Relaxed structures: amorphous Si95C5 at 2.326 g/cm³

A learned potential made each cell by melting and quenching, and DFT then relaxed it at 0 K.

A cell of the glass, at a fixed density (5 C and 95 Si atoms), relaxed in r2SCAN+rVV10:
100
Lattice="12.4882 0 0 0 12.4882 0 0 0 12.4882" pbc="T T T"
Si 9.786 10.94 0.035
Si 4.952 2.667 0.093
Si 0.829 8.171 0.063
Si 3.897 4.708 0.408
Si 7.128 3.382 0.541
Si 10.809 3.627 0.542
Si 8.119 7.419 0.547
Si 1.251 11.8 0.496
Si 9.029 2.004 0.776
Si 1.02 6.182 1.37
Si 4.796 8.966 1.465
Si 1.463 1.432 1.664
Si 1.045 9.846 1.746
Si 5.649 11.197 1.66
Si 3.749 2.011 2.011
Si 11.411 5.295 2.131
Si 9.62 6.717 2.098
Si 6.756 7.993 2.393
Si 9.366 10.955 2.352
Si 6.645 3.828 2.741
Si 4.337 4.228 2.69
Si 2.938 8.991 2.823
Si 9.115 0.852 2.921
Si 7.294 10.258 3.058
Si 5.028 0.445 3.186
Si 7.726 5.862 3.207
Si 10.03 8.739 3.23
Si 2.203 6.874 3.446
Si 12.193 9.418 3.668
Si 6.989 1.733 3.838
Si 0.735 1.909 3.929
Si 10.869 1.545 4.337
Si 11.468 4.954 4.466
Si 3.935 5.67 4.489
Si 3.437 9.909 4.936
Si 0.787 7.884 5.062
Si 3.887 12.148 5.137
Si 0.831 3.892 5.329
Si 9.355 7.769 5.304
Si 7.856 5.994 5.487
Si 7.236 10.503 5.499
Si 11.231 10.478 5.512
Si 2.174 1.09 5.617
Si 10.296 3.343 5.677
Si 5.694 6.76 5.684
Si 11.376 6.808 5.789
Si 5.43 9.059 5.759
Si 11.046 0.155 6.162
Si 6.904 2.106 6.193
Si 2.821 4.714 6.25
Si 9.236 9.724 6.396
C 6.871 12.086 6.44
Si 8.276 3.938 6.645
Si 1.908 9.268 6.599
C 7.784 0.536 6.866
Si 3.5 2.602 6.96
Si 5.161 0.064 7.094
C 5.298 2.007 7.227
Si 12.046 3.04 7.213
Si 0.595 0.733 7.282
Si 0.208 10.746 7.299
Si 9.368 0.182 7.78
Si 10.896 6.587 8.041
Si 6.229 6.821 8
Si 5.049 8.836 8.02
Si 2.912 5.902 8.324
Si 8.543 6.966 8.634
Si 2.705 8.242 8.587
Si 9.48 10.481 8.567
Si 5.854 2.96 8.846
C 5.12 11.639 8.769
Si 8.207 3.362 9.011
Si 11.833 4.613 9.05
C 5.455 10.329 9.017
Si 5.017 5.226 9.137
Si 2.541 2.624 9.212
Si 12.343 7.987 9.234
Si 11.686 10.271 9.385
Si 1.254 0.703 9.519
Si 9.554 1.473 9.751
Si 1.558 4.714 9.781
Si 8.266 8.975 9.824
Si 8.568 5.298 10.241
Si 4.437 2.121 10.443
Si 4.666 12.368 10.445
Si 11.835 1.307 10.729
Si 6.225 9.764 10.651
Si 2.49 9.044 10.864
Si 2.494 11.502 10.934
Si 10.708 5.079 11.118
Si 11.415 7.424 11.325
Si 5.017 6.061 11.379
Si 11.818 11.587 11.549
Si 8.559 0.294 11.635
Si 4.615 8.374 11.686
Si 9.495 8.746 11.737
Si 6.395 11.763 11.938
Si 7.185 5.537 12.034
Si 1.684 4.584 12.175
Si 0.336 2.657 12.484

A cell of the glass, at a fixed density (5 C and 95 Si atoms), relaxed in r2SCAN+rVV10:
100
Lattice="12.4882 0 0 0 12.4882 0 0 0 12.4882" pbc="T T T"
Si 6.278 10.601 0.004
Si 3.95 1.118 0.304
Si 7.924 6.793 0.301
Si 6.127 8.312 0.342
Si 11.311 9.186 0.405
Si 1.723 1.739 0.744
Si 5.924 2.226 0.768
Si 7.903 12.049 0.893
C 0.601 0.203 1.073
Si 4.629 11.652 1.339
Si 10.109 2.454 1.356
Si 10.681 4.704 1.446
C 4.399 5.57 1.363
Si 2.919 10.041 1.609
C 6.787 0.882 1.853
Si 2.522 5.539 1.863
Si 11.628 0.867 2.184
Si 5.192 4.029 2.209
Si 8.7 5.685 2.236
Si 5.121 7.218 2.176
Si 1.087 11.28 2.312
Si 9.85 11.814 2.35
Si 1.689 3.398 2.474
Si 11.375 9.994 2.587
C 5.714 0.027 2.681
Si 8.219 1.956 2.713
Si 7.295 4.06 3.198
Si 12.127 4.349 3.296
Si 3.564 8.708 3.454
Si 6.761 11.219 3.507
Si 3.666 2.992 3.732
Si 4.425 0.778 3.968
Si 2.482 6.654 3.997
Si 6.558 7.315 4.137
Si 8.858 6.92 4.197
Si 2.253 12.252 4.159
Si 10.198 8.817 4.326
Si 8.529 0.025 4.351
Si 10.408 3.279 4.532
Si 0.113 0.734 4.606
Si 5.635 9.464 4.578
Si 0.471 5.837 4.952
Si 2.606 10.319 5.395
Si 7.311 4.029 5.525
Si 9.616 10.796 5.56
Si 11.624 7.629 5.729
Si 9.406 5.038 5.759
Si 3.695 5.907 5.894
Si 11.834 11.369 5.902
Si 7.507 1.621 5.985
Si 3.329 3.616 6.023
Si 5.996 5.967 5.95
Si 0.583 9.383 5.962
Si 5.365 0.626 6.179
Si 11.875 2.451 6.156
Si 1.078 4.084 6.617
Si 5.965 10.793 6.599
Si 8.175 10.608 7.395
Si 4.49 2.316 7.731
Si 2.799 10.623 7.764
Si 2.803 6.893 7.858
Si 10.62 7.49 7.897
Si 6.695 6.948 7.952
Si 1.48 8.779 8.007
Si 8.496 8.447 8.12
Si 11.696 11.985 8.128
Si 8.376 1.502 8.17
Si 10.814 1.664 8.163
Si 9.809 5.317 8.166
Si 4.891 10.079 8.554
Si 1.4 5.185 8.797
Si 1.441 12.156 8.838
Si 4.751 7.775 8.944
Si 6.683 2.953 9.001
Si 7.58 5.168 9.097
Si 2.739 1.575 9.245
Si 7.99 11.99 9.394
Si 12.249 8.374 9.476
Si 11.034 10.324 9.635
Si 11.614 4.888 9.651
Si 11.558 2.635 10.192
Si 8.978 9.274 10.263
Si 5.832 11.396 10.269
Si 3.93 0.252 10.713
Si 1.357 2.521 11.012
Si 2.354 4.676 10.952
Si 1.902 11.505 11.08
Si 4.436 7.814 11.262
Si 7.278 2.919 11.407
Si 6.898 5.216 11.364
Si 9.229 12.407 11.438
Si 9.625 2.195 11.57
Si 0.648 8.208 11.727
Si 11.324 11.263 11.721
Si 9.854 7.687 11.825
Si 2.656 9.337 11.83
Si 4.489 5.547 11.896
Si 11.295 5.732 11.888
C 0.463 12.017 12.225
Si 1.116 6.059 12.422

A cell of the glass, at a fixed density (5 C and 95 Si atoms), relaxed in r2SCAN+rVV10:
100
Lattice="12.4882 0 0 0 12.4882 0 0 0 12.4882" pbc="T T T"
Si 0.563 0.958 0.132
Si 8.414 0.025 0.512
Si 8.81 7.652 0.486
Si 10.82 8.966 0.512
Si 1.223 4.647 0.594
Si 2.182 2.503 0.966
Si 8.326 3.977 1.366
Si 10.125 11.116 1.386
Si 10.585 3.432 1.51
Si 3.215 7.066 1.536
Si 4.884 8.767 1.493
Si 7.332 9.132 1.525
Si 11.94 5.339 2.043
Si 4.585 12.447 1.999
Si 12.049 12.412 2.043
Si 4.759 5.381 2.07
Si 6.853 0.586 2.199
Si 8.475 6.101 2.315
Si 11.724 7.749 2.353
Si 1.779 10.343 2.379
Si 1.51 8.048 2.833
Si 3.228 1.644 2.919
Si 6.988 2.793 2.906
Si 6.335 6.898 2.911
Si 4.043 10.379 2.95
Si 11.016 1.76 3.108
Si 8.863 10.123 3.126
C 0.6 11.481 3.19
Si 4.791 3.413 3.287
Si 7.642 11.875 4.029
Si 10.774 9.149 4.171
Si 9.362 5.156 4.319
Si 11.721 5.006 4.354
Si 9.257 1.018 4.457
Si 12.275 11.026 4.78
Si 8.256 3.092 4.911
Si 11.902 2.802 5.05
Si 5.496 7.394 5.085
Si 1.902 7.45 5.078
Si 4.619 9.617 5.128
Si 2.786 0.812 5.162
Si 3.637 5.885 5.446
Si 4.537 3.514 5.566
Si 6.003 11.421 5.699
C 4.443 1.499 5.779
Si 12.396 6.647 5.882
Si 10.512 12.36 6.003
C 5.529 0.742 6.098
Si 1.35 2.268 6.196
Si 8.969 6.435 6.193
Si 10.596 8.061 6.173
Si 1.667 11.246 6.359
Si 2.739 9.165 6.492
C 7.595 3.074 6.715
Si 6.781 6.581 6.919
Si 6.205 4.308 7.021
Si 10.896 1.938 7.059
Si 6.959 1.373 7.163
Si 1.708 4.087 7.626
Si 8.742 12.241 7.605
Si 12.244 5.26 7.691
Si 3.252 5.835 7.719
Si 6.891 10.752 7.727
Si 9.926 5.186 7.879
Si 8.998 3.104 8.004
Si 0.378 1.417 8.213
Si 10.457 8.757 8.39
Si 2.865 7.973 8.63
Si 8.181 9.105 8.608
Si 1.065 11.744 8.71
Si 4.781 4.547 8.917
Si 6.805 7.401 9.211
Si 6.025 1.385 9.338
Si 1.638 2.822 9.549
Si 11.676 10.52 9.496
Si 10.122 6.708 9.631
Si 9.857 12.009 9.737
Si 3.981 2.552 9.797
Si 6.193 11.614 9.832
Si 12.258 5.926 9.905
Si 7.911 2.619 10.104
Si 4.728 8.05 10.092
Si 1.244 7.608 10.401
Si 8.245 10.52 10.414
Si 4.446 5.853 10.862
Si 8.212 6.512 10.958
Si 0.235 3.959 11.063
Si 2.016 12.231 11.128
Si 9.408 1.242 11.233
Si 0.028 9.341 11.383
C 5.288 11.182 11.475
Si 7.623 4.344 11.674
Si 4.286 9.596 11.831
Si 11.283 2.396 11.999
Si 2.443 6.331 11.958
Si 4.199 2.494 12.121
Si 4.21 0.096 12.17
Si 7.007 10.813 12.295
Si 1.953 10.27 12.429
Si 5.427 4.513 12.468

A cell of the glass, at a fixed density (5 C and 95 Si atoms), relaxed in r2SCAN+rVV10:
100
Lattice="12.4882 0 0 0 12.4882 0 0 0 12.4882" pbc="T T T"
C 11.236 8.496 0.071
Si 10.082 6.949 0.206
Si 2.662 11.114 0.313
Si 8.508 1.899 0.623
Si 10.899 4.865 0.703
Si 2.412 7.72 0.793
Si 6.039 11.775 0.806
Si 9.676 9.422 0.872
Si 6.673 7.501 1.066
Si 1.819 4.093 1.161
Si 8.76 4.171 1.249
C 8.63 7.815 1.306
Si 0.216 8.453 1.309
Si 5.536 9.582 1.639
Si 2.759 0.445 1.783
Si 4.017 3.699 1.862
Si 0.431 0.422 1.963
Si 7.533 0.447 2.211
Si 12.356 4.551 2.412
Si 5.249 5.735 2.471
Si 0.336 10.587 2.574
Si 3.412 7.175 2.878
Si 10.523 10.242 2.943
Si 12.295 6.888 3.081
Si 4.146 1.724 3.153
Si 12.06 2.264 3.245
Si 8.566 7.436 3.21
Si 8.426 5.092 3.44
Si 4.127 9.267 3.537
Si 6.389 1.966 3.579
Si 9.028 11.844 3.799
Si 6.305 4.38 4.094
Si 10.597 8.168 4.109
Si 10.034 1.441 4.203
Si 2.075 10.292 4.204
Si 1.688 6.874 4.419
Si 1.219 2.652 4.851
Si 7.388 8.449 5.132
Si 3.197 1.542 5.235
Si 1.409 4.863 5.472
Si 9.421 4.843 5.565
Si 5.074 8.758 5.612
Si 1.333 8.738 5.848
Si 2.658 11.838 5.849
Si 6.638 1.71 5.872
Si 8.227 10.67 5.857
Si 8.824 2.626 5.97
Si 11.452 8.766 6.219
Si 10.602 1.267 6.41
Si 11.773 5.096 6.487
Si 7.819 6.492 6.482
Si 4.644 2.742 6.686
Si 0.28 1.883 6.792
Si 4.632 10.82 6.817
Si 3.271 4.77 6.941
Si 6.671 12.104 7.035
Si 4.144 6.98 7.059
Si 10.015 10.215 7.418
Si 0.973 12.302 7.538
Si 11.491 7.018 7.716
Si 2.393 8.316 7.967
Si 11.052 12.17 7.975
Si 12.411 3.615 8.155
Si 6.08 6.342 8.203
Si 9.267 6.685 8.219
Si 3.643 10.097 8.794
Si 5.31 2.151 8.924
Si 2.07 4.248 8.943
Si 7.242 0.618 9.349
Si 0.537 7.694 9.374
Si 2.182 11.78 9.428
Si 10.633 3.208 9.544
Si 9.747 1.01 9.561
Si 5.85 4.444 9.573
Si 9.121 4.943 9.796
Si 9.93 9.754 9.789
Si 3.766 0.82 10.118
Si 8.72 7.819 10.103
Si 6.429 7.656 10.242
Si 1.021 5.703 10.401
C 7.494 4.181 10.504
Si 5.179 9.614 10.496
Si 2.837 2.826 10.674
Si 11.939 9.221 10.904
Si 6.763 11.382 11.06
Si 11.914 4.148 11.246
C 9.212 6.342 11.173
Si 7 2.542 11.33
Si 0.857 11.197 11.28
Si 4.812 5.42 11.524
Si 8.997 10.91 11.607
Si 9.981 0.565 11.839
Si 7.729 5.437 11.906
C 6.254 6.638 11.892
Si 0.962 2.605 12.016
Si 2.538 5.772 12.12
Si 12.281 0.571 12.236
Si 4.755 3.113 12.196
Si 4.191 0.486 12.399
Si 3.949 9.275 12.482

A cell of the glass, at a fixed density (5 C and 95 Si atoms), relaxed in r2SCAN+rVV10:
100
Lattice="12.4882 0 0 0 12.4882 0 0 0 12.4882" pbc="T T T"
Si 9.33 4.011 0.322
C 9.399 2.116 0.444
Si 3.553 10.481 0.36
Si 0.288 0.783 0.513
Si 7.274 5.043 0.678
Si 5.401 3.583 0.779
Si 10.991 5.614 0.833
Si 9.852 7.691 1.03
Si 5.726 1.377 1.413
Si 8.265 11.461 1.352
Si 10.948 1.788 1.471
Si 1.185 8.756 1.463
Si 8.109 1.301 1.613
Si 3.508 4.596 1.721
Si 10.439 10.669 1.687
Si 1.924 10.969 1.957
C 0.893 0.054 2.124
Si 4.552 9.054 2.082
Si 11.539 8.756 2.288
Si 6.819 9.878 2.373
Si 7.01 6.139 2.646
Si 4.646 6.605 2.637
Si 8.247 8.066 2.74
Si 11.521 12.365 2.706
Si 11.241 5.131 3.06
Si 11.885 2.883 3.287
Si 1.301 1.315 3.469
Si 3.073 2.818 3.529
Si 4.952 1.427 3.646
Si 8.485 2.489 3.645
Si 8.828 4.808 3.628
Si 3.327 10.321 3.739
Si 6.91 10.786 4.516
Si 12.471 6.292 4.636
Si 12.065 8.62 4.594
Si 10.414 2.079 4.876
Si 6.563 2.547 4.892
Si 4.235 6.197 4.907
Si 4.823 11.9 4.851
Si 8.605 7.944 5.106
Si 11.17 12.385 5.089
Si 1.547 9.851 5.192
Si 9.18 11.165 5.401
Si 1.016 12.188 5.402
Si 2.009 5.637 5.606
Si 8.965 5.781 5.749
Si 2.414 3.367 5.798
Si 5.794 4.608 5.807
Si 6.727 9.019 6.028
Si 10.34 9.194 6.084
Si 11.146 5.424 6.35
Si 4.647 7.944 6.357
Si 7.254 1.523 6.874
Si 10.585 3.246 6.871
Si 2.591 8.817 7.123
Si 4.404 12.323 7.21
Si 4.209 3.762 7.261
Si 7.485 5.109 7.372
Si 8.508 12.089 7.426
Si 2.074 12.428 7.54
Si 1.546 2.193 7.645
Si 10.854 12.214 7.632
Si 1.719 6.621 7.742
Si 8.547 3.056 8.021
Si 7.424 10.088 8.032
Si 5.285 1.818 8.116
Si 11.813 1.843 8.179
Si 11.895 6.4 8.268
Si 10.686 8.402 8.318
Si 4.837 7.27 8.612
Si 5.437 10.949 8.829
Si 3.478 5.408 8.865
Si 7.018 6.756 8.986
Si 3.791 9.299 9.119
Si 8.557 8.428 9.291
Si 2.929 2.687 9.528
Si 11.434 11.59 9.792
Si 1.442 11.748 9.8
C 8.495 2.576 9.901
Si 6.615 2.035 10.093
Si 11.318 5.023 10.061
Si 11.784 2.709 10.328
C 3.431 4.299 10.442
Si 8.988 4.355 10.543
Si 11.382 9.343 10.498
Si 6.409 12.193 10.628
Si 2.935 0.813 10.848
Si 6.963 5.487 10.875
Si 2.396 9.781 10.873
Si 5.273 3.844 10.97
C 10.089 12.311 11.026
Si 9.768 1.671 11.081
Si 9.27 9.006 11.48
Si 8.514 11.301 11.507
Si 1.264 2.366 11.63
Si 0.266 5.96 11.741
Si 0.689 8.354 11.667
Si 2.237 4.496 12.032
Si 11.352 11.581 12.241
Si 4.731 12.431 12.265

A cell of the glass, at a fixed density (5 C and 95 Si atoms), relaxed in r2SCAN+rVV10:
100
Lattice="12.4882 0 0 0 12.4882 0 0 0 12.4882" pbc="T T T"
Si 2.029 7.417 0.107
Si 4.403 7.865 0.1
Si 11.176 12.302 0.122
Si 2.993 2.152 0.267
C 9.776 5.082 0.361
Si 2.828 12.302 0.474
Si 10.405 1.92 0.747
Si 11.449 3.97 0.746
Si 5.23 11.77 0.734
Si 8.123 2.322 0.779
Si 12.076 10.022 1.249
Si 9.769 10.402 1.565
Si 5.267 4.468 1.804
Si 7.78 9.209 1.903
Si 8.971 5.394 2.103
Si 5.154 6.795 2.147
Si 1.409 11.345 2.189
Si 1.338 6.742 2.263
Si 3.772 2.747 2.445
Si 7.368 3.7 2.473
Si 11.901 8.014 2.499
Si 6.545 11.1 2.574
Si 0.116 4.714 2.7
Si 7.45 7.123 2.685
Si 10.308 1.233 2.902
Si 8.793 11.982 2.999
Si 12.26 0.049 3.372
Si 3.311 6.862 3.582
Si 1.885 3.377 3.676
Si 10.541 5.048 3.862
Si 2.771 10.818 4.136
Si 5.012 11.582 4.21
Si 4.96 1.456 4.253
Si 6.808 2.913 4.542
Si 9.965 2.852 4.514
Si 0.923 1.516 4.737
Si 3.126 4.951 4.944
Si 8.028 7.447 4.923
Si 11.609 8.446 4.901
Si 3.122 8.666 5.018
Si 11.751 10.944 5.121
Si 9.421 11.473 5.177
C 8.355 2.51 5.533
Si 5.37 4.515 5.596
Si 10.019 6.473 5.681
Si 8.082 9.655 5.684
Si 1.477 11.994 5.785
Si 11.8 2.608 5.955
Si 1.117 8.098 6.069
Si 5.92 10.494 6.079
Si 6.376 6.497 6.221
Si 8.543 0.756 6.482
Si 4.567 1.45 6.638
Si 1.772 5.912 6.584
Si 4.851 8.199 6.792
Si 8.869 3.484 7.067
Si 6.214 12.441 7.247
Si 0.353 4.205 7.316
C 9.542 5.393 7.273
Si 2.593 0.473 7.625
Si 10.446 1.719 7.594
Si 5.546 3.409 7.638
Si 7.74 5.658 7.994
Si 8.405 9.726 7.977
Si 3.087 7.191 8.054
C 7.384 3.779 8.229
Si 1.643 9.052 8.223
Si 1.711 2.561 8.469
Si 10.957 4.951 8.56
Si 6.277 8.883 8.609
Si 8.272 11.985 8.673
Si 2.932 11.026 9.016
Si 3.762 3.593 9.144
C 6.429 12.261 9.149
Si 10.161 9.33 9.535
Si 10.475 2.863 9.569
Si 5.271 10.734 9.583
Si 12.355 8.527 9.693
Si 3.436 5.766 9.787
Si 7.159 7.04 9.803
Si 8.079 3.031 9.867
Si 10.173 11.622 10.114
Si 6.512 1.259 10.326
Si 0.185 2.259 10.26
Si 11.916 6.315 10.289
Si 12.365 12.487 10.62
Si 5.283 6.364 11.022
Si 8.958 7.959 11.033
Si 4.693 2.62 11.059
Si 1.535 5.633 11.12
Si 1.816 11.198 11.078
Si 0.697 9.238 11.787
Si 5.355 9.933 11.812
Si 8.247 4.193 11.896
Si 1.039 3.516 12.031
Si 5.906 4.426 12.075
Si 7.603 9.466 12.106
Si 8.84 11.455 12.102
Si 10.53 6.708 12.25
Si 7.076 0.484 12.391
